Relaxed structures: amorphous Zr28Hf27La23Ti22 oxide

A learned potential made each cell by melting and quenching, and DFT then relaxed it at 0 K.

A cell of the glass, with its volume free (Hf9La8O66Ti8Zr10), relaxed in r2SCAN+rVV10:
101
Lattice="10.9494 0 0 0 10.9494 0 0 0 10.9494" pbc="T T T"
O 2.474 3.15 0.065
O 10.034 7.53 0.05
O 8.292 5.368 0.218
O 1.579 5.605 0.461
O 5.35 9.653 0.469
Hf 10.512 5.667 0.637
O 7.507 0.391 0.742
Zr 3.938 0.048 0.839
La 0.384 1.993 0.83
Ti 7.966 2.033 0.807
Hf 6.316 5.455 0.98
O 2.28 9.251 0.973
O 4.84 7.214 1.238
Ti 9.843 8.998 1.243
Zr 6.734 8.564 1.452
O 7.03 3.458 1.77
O 5.057 1.176 2.208
O 9.262 2.108 2.274
La 2.96 6.35 2.289
O 10.686 10.502 2.289
O 4.849 4.785 2.396
O 0.145 7.868 2.404
O 8.532 8.844 2.435
O 9.979 5.208 2.5
O 6.772 6.679 2.803
Hf 1.47 9.525 2.836
Hf 5.386 2.96 3.036
O 3.183 10.733 2.968
O 6.172 9.608 3.094
O 0.848 1.968 3.213
Zr 8.757 3.816 3.545
Zr 10.153 0.833 3.941
O 1.605 5.27 4.005
O 2.157 7.992 3.955
Hf 4.988 10.861 4.039
Zr 10.836 6.515 4.149
O 3.601 2.941 4.151
O 6.828 4.185 4.19
Ti 5.928 5.824 4.267
O 4.13 6.269 4.398
O 5.922 1.713 4.593
O 1.002 10.575 4.567
Zr 2.075 1.485 4.748
O 9.069 7.202 4.69
O 8.732 2.114 4.805
La 7.496 8.723 4.845
O 9.812 4.697 4.943
O 4.693 8.943 5.162
O 9.169 10.492 5.199
Ti 3.276 7.845 5.438
Zr 2.73 4.671 5.549
O 3.752 0.537 5.564
O 0.231 1.6 5.844
O 6.61 6.529 5.781
O 6.499 10.648 5.994
O 4.783 4.317 6.104
O 0.225 7.228 6.102
Hf 4.758 2.347 6.181
Zr 7.962 0.997 6.405
O 2.534 2.716 6.374
O 3.137 6.333 6.689
O 2.519 8.883 6.695
O 0.93 4.644 6.756
La 8.975 5.933 6.763
La 0.211 9.823 6.778
Ti 0.233 3.009 7.153
O 6.56 2.329 7.297
La 4.473 10.014 7.475
O 9.424 3.416 7.627
O 9.175 0.185 7.85
O 4.32 1.513 8.004
La 5.297 5.672 7.976
La 1.279 6.554 8.206
O 8.584 7.966 8.244
O 1.775 0.186 8.394
O 5.303 7.98 8.364
O 7.552 5.397 8.62
O 3.247 4.01 8.714
O 0.809 2.608 8.787
O 0.604 8.637 8.75
O 6.695 0.159 8.987
Ti 5.934 1.741 9.152
Hf 2.671 1.946 9.216
O 10.004 5.778 9.213
Hf 8.83 3.972 9.511
O 3.26 6.578 9.656
O 3.529 9.644 9.688
Ti 8.459 7.138 9.776
Zr 8.648 10.76 9.802
Hf 1.491 9.888 9.973
O 7.075 2.905 10.076
Zr 4.573 8.006 10.229
O 4.573 1.457 10.415
O 9.211 1.741 10.353
Ti 3.16 4.694 10.369
O 4.997 4.805 10.592
O 6.637 7.157 10.649
O 10.5 10.315 10.715
O 2.139 0.713 10.912
O 10.337 3.832 10.9
O 8.205 9.017 10.858

A cell of the glass, with its volume free (Hf10La8O66Ti7Zr10), relaxed in r2SCAN+rVV10:
101
Lattice="11.0241 0 0 0 11.0241 0 0 0 11.0241" pbc="T T T"
O 4.288 3.14 0.487
O 4.834 5.795 0.492
Hf 6.146 4.208 0.73
O 8.844 10.156 0.717
Zr 8.247 0.97 0.782
O 9.508 4.801 0.774
La 10.848 9.047 0.816
O 1.461 3.764 0.922
O 2.463 9.165 0.917
La 6.612 9.209 1.122
O 9.802 2.224 1.328
Zr 3.418 7.21 1.395
O 4.96 0.665 1.62
O 8.888 7.595 1.554
O 7.139 2.634 1.691
Zr 3.184 10.748 2.022
O 7.277 5.297 2.198
Zr 2.862 3.307 2.383
O 2.817 5.508 2.445
O 0.877 7.518 2.428
O 1.981 1.435 2.493
O 7.366 0.168 2.612
Zr 8.856 3.745 2.551
O 4.398 8.754 2.603
O 4.808 3.254 3.111
O 10.53 10.33 3.121
Zr 5.988 1.466 3.385
O 9.936 5.4 3.353
Hf 0.956 5.731 3.365
Hf 8.38 6.821 3.363
O 6.882 8.285 3.376
O 2.016 9.999 3.547
Zr 0.108 1.07 3.805
O 4.272 0.277 3.932
O 10.015 2.767 3.95
O 1.625 3.82 4.028
O 7.533 3.409 4.157
Zr 0.531 8.692 4.229
Ti 5.173 8.405 4.324
O 9.619 8.064 4.369
O 4.728 6.72 4.726
O 1.345 6.864 4.882
La 8.174 10.036 4.856
La 5.737 4.625 4.967
O 6.973 1.179 5.145
O 7.525 6.273 5.122
O 9.706 0.712 5.297
O 1.504 1.258 5.326
Hf 2.835 10.693 5.277
Zr 8.62 2.421 5.625
O 6.063 9.444 5.593
O 3.737 8.949 5.741
O 3.781 3.367 5.756
Hf 1.774 3.191 6.025
O 1.076 9.55 5.953
O 4.024 0.635 6.655
O 8.684 4.295 6.743
La 3.061 6.771 6.67
Ti 8.283 6.789 6.73
O 1.346 4.961 6.774
O 8.461 8.542 6.89
O 10.856 2.758 7.011
O 5.958 3.409 7.188
O 10.043 6.521 7.245
Ti 4.412 2.349 7.257
Ti 5.057 9.659 7.274
O 8.098 1.935 7.674
Hf 10.603 4.674 7.753
O 10.695 0.136 7.919
O 2.704 2.782 7.95
O 5.231 8.007 7.9
O 7.157 6.073 8.01
La 10.715 8.72 7.996
O 6.462 10.632 8.005
O 1.837 7.631 8.29
Ti 9.925 1.575 8.497
Hf 7.454 4.04 8.478
O 3.55 9.883 8.5
O 4.3 5.628 8.582
La 1.986 0.626 8.778
Ti 6.907 1.017 8.99
O 4.852 1.547 8.981
O 9.355 3.732 9.23
O 0.605 4.741 9.499
Zr 5.676 6.831 9.544
O 8.682 0.914 9.78
O 0.23 1.886 9.797
Hf 2.684 8.604 9.83
O 1.007 9.72 9.822
O 6.675 2.85 10.048
La 2.844 4.652 9.976
O 10.116 7.541 10.073
O 7.111 5.246 10.283
O 7.244 7.825 10.423
O 6.427 0.311 10.727
O 4.586 8.226 10.733
O 3.119 0.621 10.947
Ti 4.737 1.394 10.892
Hf 10.788 3.52 10.899
Hf 8.719 6.54 10.937
O 2.3 6.799 10.854

A cell of the glass, with its volume free (Hf9La8O64Ti8Zr9), relaxed in r2SCAN+rVV10:
98
Lattice="10.7349 0 0 0 10.7349 0 0 0 10.7349" pbc="T T T"
O 1.908 5.896 0.334
Zr 5.379 6.192 0.301
O 6.558 4.221 0.41
Ti 3.03 4.238 0.716
O 10.245 1.074 0.823
O 4.408 2.809 0.75
O 10.31 4.197 0.845
O 9.626 6.838 0.786
La 7.955 0.584 0.909
Zr 8.47 5.146 1.019
O 4.193 7.696 1.194
O 9.351 9.388 1.264
Zr 0.613 2.611 1.46
Hf 0.491 10.068 1.524
Ti 3.777 1.139 1.682
O 6.761 9.14 1.682
O 4.478 4.96 1.841
O 1.799 8.324 1.836
O 1.901 0.909 1.9
O 5.954 1.456 2.039
O 6.77 6.196 1.97
O 7.949 3.118 2.09
Ti 5.959 3.304 2.074
O 4.227 10.185 2.237
O 1.989 4.146 2.298
La 0.543 6.217 2.481
Ti 6.732 7.765 2.868
O 9.183 5.427 3.018
Hf 3.464 8.46 3.176
O 8.428 0.519 3.309
O 3.749 2.069 3.348
O 0.13 2.384 3.403
O 0.58 9.996 3.53
Hf 8.889 2.436 3.756
O 5.195 7.756 3.818
O 5.939 3.778 3.886
La 3.68 4.605 4.017
O 8.147 7.63 3.977
O 2.522 6.759 4.239
La 5.969 0.401 4.269
La 1.906 1.003 4.501
O 10.733 7.034 4.765
La 9.505 9.423 4.795
O 3.494 9.83 4.775
O 9.442 3.995 5.045
Hf 8.986 6.047 5.063
O 7.609 2.083 5.222
O 2.078 3.415 5.507
O 7.179 9.748 5.652
O 10.439 1.387 5.883
Hf 6.455 3.499 5.982
O 5.294 1.666 6.191
Hf 1.568 6.878 6.182
Hf 0.098 3.439 6.322
O 4.644 4.502 6.347
O 7.554 5.152 6.402
O 1.258 8.827 6.512
O 8.632 7.451 6.615
O 3.568 7.592 6.623
O 0.09 5.436 6.803
O 2.626 0.79 6.918
Zr 3.456 9.638 6.874
Ti 3.048 3.571 7.14
O 9.587 9.846 7.172
O 2.638 5.335 7.507
Zr 7.558 9.174 7.502
Ti 9.651 1.08 7.555
O 7.792 0.644 7.775
Zr 4.567 6.319 7.849
O 6.28 7.555 7.755
Ti 6.056 1.15 7.869
O 9.659 2.871 7.861
O 6.596 2.995 7.944
O 5.289 10.106 7.853
O 1.474 3.04 7.995
Zr 7.87 6.194 8.215
Zr 0.367 9.093 8.408
O 3.95 2.501 8.466
O 0.32 0.546 8.709
O 1.28 7.238 8.729
O 2.564 9.704 8.729
O 6.058 5.278 8.835
Hf 2.318 1.174 8.945
O 9.275 7.97 9.008
La 0.429 4.943 9.308
O 8.862 5.081 9.549
O 4.209 7.452 9.518
Hf 5.492 3.347 9.617
O 6.054 1.335 9.794
O 7.507 9.635 9.83
O 4.027 4.872 9.954
O 7.182 6.988 10.374
O 0.818 9.18 10.448
La 5.194 9.635 10.409
Zr 2.343 7.772 10.515
O 3.455 0.544 10.552
O 1.917 2.957 10.568
Ti 8.585 8.219 10.706

A cell of the glass, with its volume free (Hf9La8O66Ti8Zr10), relaxed in r2SCAN+rVV10:
101
Lattice="11.0424 0 0 0 11.0424 0 0 0 11.0424" pbc="T T T"
O 6.384 6.694 0.12
Ti 0.627 2.104 0.23
Hf 2.743 4.429 0.314
Zr 7.114 10.403 0.436
O 2.549 2.312 0.526
Zr 4.753 7.819 0.533
O 3.174 9.136 0.492
O 8.482 8.702 0.58
O 0.725 4.036 0.767
O 7.951 2.748 0.907
O 8.691 5.734 0.899
O 3.468 6.328 0.857
Ti 4.24 1.403 1.095
La 6.466 4.53 1.119
O 0.353 9.603 1.139
La 1.329 7.376 1.216
O 8.892 11.03 1.242
O 6.148 0.666 1.614
O 5.919 9.156 1.644
Ti 9.768 9.48 1.894
O 0.201 1.734 1.959
O 4.961 2.877 2.038
O 3.755 0.206 2.395
O 2.766 4.387 2.446
O 10.117 7.787 2.718
La 8.935 1.655 2.813
Hf 0.903 3.697 2.817
O 0.478 5.787 2.831
Hf 9.392 5.85 2.754
O 9.832 3.893 3.247
La 1.637 10.65 3.164
O 2.128 8.018 3.318
Zr 5.512 10.59 3.336
O 10.137 10.44 3.439
O 2.291 2.163 3.544
O 7.455 5.594 3.499
Hf 4.08 3.4 3.746
O 4.658 5.349 3.989
O 4.662 8.93 4.044
O 7.4 0.2 4.111
Zr 0.469 7.375 4.549
O 6.174 3.298 4.607
Zr 3.797 7.259 4.68
O 5.1 0.976 4.916
Ti 6.444 5.105 4.937
O 9.948 6.042 4.886
O 0.083 1.086 5.019
O 0.811 3.733 4.958
O 1.001 9.34 5.187
Ti 1.619 1.967 5.343
O 8.774 2.496 5.268
O 9.655 8.514 5.324
O 2.014 6.342 5.357
Hf 9.9 4.147 5.517
O 2.624 0.32 5.633
Hf 7.065 1.488 5.608
Hf 10.119 10.383 5.558
O 3.466 3.038 5.667
O 5.657 6.601 5.82
O 8.055 5.039 6.229
O 3.512 8.157 6.553
O 8.557 0.103 6.695
Hf 4.143 1.342 6.776
La 8.584 7.356 6.881
Zr 2.128 9.696 6.934
La 2.267 4.58 7.056
O 1.58 2.237 7.175
O 6.475 8.862 7.179
O 6.101 0.929 7.326
O 6.111 3.862 7.299
O 10.807 4.332 7.355
O 0.129 10.46 7.365
O 0.023 7.241 7.657
Zr 5.174 7.324 7.75
O 3.682 10.756 7.854
La 10.609 1.735 8.068
Ti 7.663 4.447 8.062
O 4.175 5.498 8.142
O 8.536 2.86 8.16
Zr 7.215 10.375 8.194
O 3.905 2.739 8.291
O 6.833 6.409 8.489
Ti 4.998 4.006 8.838
O 8.605 8.812 8.881
O 1.97 9.239 8.934
O 9.02 5.629 9.013
Zr 11.017 5.847 8.999
O 4.455 8.041 9.535
O 1.786 5.056 9.602
La 10.822 9.485 9.611
O 8.018 0.66 9.81
O 6.916 3.859 9.797
O 6.002 9.941 9.826
Hf 3.724 9.972 9.753
O 0.616 0.737 10.056
Ti 8.282 2.473 10.18
O 10.106 2.736 10.234
Zr 8.224 7.045 10.389
O 4.313 0.681 10.539
O 10.653 7.218 10.484
O 4.563 4.05 10.676

A cell of the glass, with its volume free (Hf10La8O66Ti7Zr10), relaxed in r2SCAN+rVV10:
101
Lattice="10.9559 0 0 0 10.9559 0 0 0 10.9559" pbc="T T T"
Ti 4.896 4.588 0.173
O 0.691 6.905 0.231
O 4.769 8.556 0.212
O 5.728 0.142 0.391
Zr 1.707 4.99 0.362
O 6.158 5.742 0.45
Zr 6.645 7.725 0.543
Hf 0.584 0.159 0.722
O 9.44 0.664 0.682
Hf 9.624 5.866 0.838
O 2.198 9.459 0.946
O 5.537 2.879 1.016
O 7.781 9.396 1.039
O 8.755 4.041 1.082
O 3.504 4.173 1.432
O 3.539 0.846 1.661
Zr 4.254 9.843 1.68
O 0.853 4.037 1.844
O 10.708 9.58 1.868
O 2.478 6.42 1.958
O 7.97 6.67 1.994
Hf 1.13 7.943 2.067
Ti 4.15 2.38 2.329
O 0.857 1.148 2.398
Hf 8.787 10.547 2.42
O 10.548 6.473 2.497
O 5.68 8.132 2.499
La 7.386 3.415 3.149
O 3.077 8.879 3.149
O 7.618 1.025 3.166
Ti 0.603 2.806 3.284
Hf 2.871 5.038 3.332
O 2.706 2.91 3.416
Zr 7.179 7.392 3.622
O 5.25 2.023 3.701
O 9.802 2.993 3.657
O 4.797 4.62 3.814
O 4.996 10.405 3.755
O 7.75 9.369 3.903
O 0.796 7.951 4.089
O 9.883 10.736 4.156
La 1.218 10.401 4.309
O 1.132 4.589 4.383
Zr 10.77 6.144 4.515
Ti 4.36 8.876 4.52
O 7.113 5.548 4.639
Zr 6.402 0.621 4.925
O 8.991 7.29 4.902
O 0.908 1.775 4.958
O 3.229 6.278 4.994
O 5.631 7.583 5.211
O 7.367 2.549 5.464
Hf 5.162 5.561 5.556
Zr 8.992 9.41 5.563
La 3.133 2.444 5.673
O 3.043 9.083 5.733
La 9.689 1.89 5.845
O 9.502 4.815 5.876
O 8.074 0.095 6.215
O 10.864 9.735 6.213
O 5.089 1.374 6.349
Ti 8.273 6.103 6.303
O 0.518 6.577 6.329
O 5.601 9.839 6.317
Hf 2.306 7.322 6.625
O 4.559 4.06 6.781
O 7.881 8.152 6.981
O 6.686 5.688 7.139
O 2.503 0.58 7.305
O 4.254 6.665 7.368
Zr 5.782 8.136 7.431
O 2.073 3.392 7.52
Zr 4.414 0.052 7.794
La 6.781 3.042 7.764
O 0.029 1.217 7.9
La 0.009 4.775 7.932
O 9.227 6.317 8.001
O 1.709 8.671 8.007
Hf 0.434 10.202 8.081
O 1.994 6.067 8.327
Hf 3.469 4.698 8.446
O 9.101 3.232 8.528
O 4.439 9.149 8.54
O 6.116 0.841 8.729
Ti 8.669 7.808 8.841
O 9.68 9.371 8.889
Zr 1.802 1.815 9.032
O 6.887 8.332 9.315
O 3.779 1.28 9.527
O 5.122 3.74 9.461
O 1.387 10.727 9.806
O 2.305 3.66 9.889
La 2.778 8.081 9.97
La 7.826 10.716 10.032
O 7.473 2.104 10.294
O 3.625 5.778 10.318
O 10.617 4.659 10.367
Ti 5.469 1.631 10.453
Hf 9.417 2.842 10.531
O 8.66 7.095 10.534
O 0.353 1.967 10.573

A cell of the glass, with its volume free (Hf9La8O64Ti8Zr9), relaxed in r2SCAN+rVV10:
98
Lattice="10.7489 0 0 0 10.7489 0 0 0 10.7489" pbc="T T T"
O 0.425 0.77 0.07
O 2.986 10.627 0.172
O 9.538 2.97 0.312
Hf 1.532 6.265 0.316
O 8.273 0.747 0.594
O 5.444 8.682 0.678
Ti 4.338 1.188 0.794
Hf 5.459 6.66 0.793
O 7.531 6.767 0.981
O 2.585 2.16 1.244
Hf 9.348 7.9 1.163
Hf 0.626 2.721 1.295
O 5.137 2.698 1.344
La 7.44 3.138 1.349
Zr 1.562 9.657 1.362
O 3.417 6.21 1.492
O 0.98 4.683 1.616
O 7.674 9.27 1.642
O 10.206 9.597 1.9
O 5.966 5.061 1.974
O 0.989 7.487 2.052
O 5.081 0.168 2.368
O 10.111 1.764 2.624
La 3.694 3.938 2.646
O 3.022 8.945 2.625
Ti 5.852 9.204 2.565
Hf 8.673 0.197 2.675
Ti 7.448 6.121 2.854
O 5.616 7.377 2.883
O 9.155 6.953 2.962
Ti 2.551 7.119 2.955
O 1.531 0.09 3.184
O 7.349 1.649 3.246
O 8.202 4.482 3.219
O 1.536 2.838 3.749
O 7.264 9.842 3.822
La 10.543 4.745 3.947
O 1.895 5.777 4.046
Ti 0.448 1.264 4.168
O 4.989 2.678 4.276
Zr 5.795 0.694 4.366
O 4.989 9.356 4.418
O 9.583 0.236 4.677
O 4.665 5.437 4.736
O 7.181 6.527 4.654
O 3.162 7.687 4.705
Hf 2.786 9.822 4.671
La 9.058 8.305 5.004
La 6.529 4.134 5.143
Zr 5.232 7.317 5.116
O 3.904 0.653 5.206
O 0.713 8.792 5.165
O 10.224 2.759 5.423
O 10.453 6.384 5.545
O 1.36 0.574 5.696
La 2.898 2.618 5.803
Zr 1.574 7.027 5.978
O 7.135 0.606 6.088
Zr 9.065 1.614 6.532
O 6.687 8.222 6.538
O 2.679 9.101 6.628
O 7.635 3.098 6.939
O 2.086 5.094 6.895
Hf 0.7 9.856 7.06
O 6.647 5.393 7.209
O 4.421 6.994 7.175
O 9.427 8.887 7.226
O 4.55 3.609 7.262
Ti 6.738 9.971 7.392
O 5.132 10.588 7.644
O 1.789 2.462 7.797
O 10.221 0.6 7.865
O 0.918 7.772 7.882
Zr 3.835 5.263 8.044
O 9.911 5.41 8.099
Ti 6.37 6.998 8.111
O 9.589 2.943 8.344
Zr 0.732 4.085 8.329
Ti 8.157 4.488 8.259
La 5.839 2.044 8.54
O 1.873 10.508 8.563
O 7.732 0.358 8.716
Zr 9.763 7.467 8.675
O 7.907 6.509 8.93
O 6.34 8.745 8.938
La 3.56 9.02 8.909
O 2.277 5.347 9.429
Hf 2.086 1.441 9.623
O 7.24 3.747 9.594
O 5.094 6.261 9.555
O 3.915 2.128 9.728
Hf 9.507 1.375 9.807
O 1.034 3.166 10.056
O 8.998 8.846 10.077
O 5.694 0.524 10.455
Zr 7.123 9.863 10.492
O 10.384 6.698 10.584
O 2.072 8.181 10.618
